Relaxed surfaces of CdAsPCsK3 (R3m)

Miller indices refer to the conventional cell with roughly a = 5.8 Å, c = 28.6 Å. A slab's termination, or an adsorbate's site, needn't be the most stable one. Unless it was free, the lattice is the bulk crystal's, which may come from another functional.

A (0001) slab (2 As, 2 Cd, 2 Cs, 6 K and 2 P atoms), relaxed in r2SCAN with the first 6 atoms held:
14
Lattice="5.8244 0 0 -2.9122 5.0441 0 0 0 33.1441" pbc="T T F"
K 0 0 13.362
As 0 3.363 14.238
K 2.912 1.681 15.399
Cs 0 3.363 17.745
P 2.912 1.681 18.917
K 0 0 19.751
Cs 0 0 8.037
P 0 3.363 9.354
K 2.912 1.681 10.268
Cd 0 3.363 11.748
Cd 2.912 1.681 21.31
K 0 3.363 22.874
As 2.912 1.681 23.801
K 0 0 24.69

A (11-20) slab (4 As, 4 Cd, 4 Cs, 12 K and 4 P atoms), relaxed in r2SCAN:
28
Lattice="10.0882 0 0 3.3627 9.5555 0 0 0 25.1167" pbc="T T F"
Cs 10.159 6.006 7.74
K 7.026 1.735 8.247
K 6.368 7.871 8.24
Cd 13.438 9.544 8.352
As 10.174 2.488 8.49
K 3.147 3.842 8.484
P 3.301 7.137 8.515
P 8.402 7.13 10.794
Cd 8.419 9.517 10.848
As 5.113 2.452 10.947
K 8.496 3.708 11.12
K 11.755 8.034 11.169
K 1.714 1.494 11.256
Cs 5.057 5.946 11.32
Cs 10.101 5.946 13.797
K 6.758 1.494 13.861
K 6.71 8.034 13.947
K 3.452 3.708 13.996
As 10.157 2.452 14.169
P 3.358 7.13 14.323
Cd 3.375 9.517 14.269
As 5.13 2.488 16.626
K 8.191 3.842 16.633
P 8.345 7.137 16.602
Cd 8.394 9.544 16.765
K 1.982 1.735 16.87
K 11.412 7.871 16.877
Cs 5.115 6.006 17.377

A (10-11) slab (3 As, 3 Cd, 3 Cs, 9 K and 3 P atoms), relaxed in r2SCAN with the first 7 atoms held:
21
Lattice="5.8244 0 0 -2.9122 9.7023 0 0 0 30.1762" pbc="T T F"
K 0 2.169 13.158
Cs 2.912 6.777 14.054
As 2.912 3.323 14.662
Cd 2.912 0.87 15.093
P 0 8.223 15.507
K 0 4.758 16.117
K 2.912 9.335 17.018
K 2.912 1.488 8.394
Cs 0 5.959 8.765
As 0 2.462 9.73
Cd 2.912 9.663 10.058
P 2.912 7.309 10.498
K 2.912 3.999 11.224
K 0 8.4 12.023
K 2.912 2.976 18.116
Cs 0 7.607 18.985
As 0 4.16 19.593
Cd 0 1.73 20.157
P 2.912 9.052 20.551
K 2.912 5.636 20.932
K 2.912 0.248 21.918

A (1 0 -1 10) slab (5 As, 5 Cd, 5 Cs, 15 K and 5 P atoms), relaxed in r2SCAN with the first 21 atoms held:
35
Lattice="5.8244 0 0 0 19.3393 0 0 0 30.9548" pbc="T T F"
P 2.912 6.8 12.608
K 0 8.674 12.714
Cs 0 4.759 12.796
Cd 0 12.364 13.026
K 0 0.676 13.175
K 0 16.085 13.284
As 2.912 17.98 13.353
P 0 11.185 15.1
K 2.912 13.059 15.206
Cs 2.912 9.145 15.288
Cd 2.912 16.75 15.518
K 2.912 5.062 15.667
K 2.912 1.132 15.776
As 0 3.026 15.845
P 2.912 15.571 17.593
K 0 17.444 17.699
Cs 0 13.53 17.78
Cd 0 1.796 18.01
K 0 9.447 18.159
K 0 5.517 18.269
As 2.912 7.412 18.338
K 0 7.679 8.113
As 2.912 9.372 8.453
K 0 11.325 8.453
Cd 2.912 7.97 10.52
K 2.912 11.671 10.918
As 0 13.656 10.903
K 2.912 15.5 10.913
P 0 0.558 20.053
K 2.912 2.509 20.08
Cs 2.912 17.808 20.428
Cd 2.912 6.179 20.501
P 2.912 4.831 22.485
K 0 6.449 22.719
Cs 0 2.663 22.935
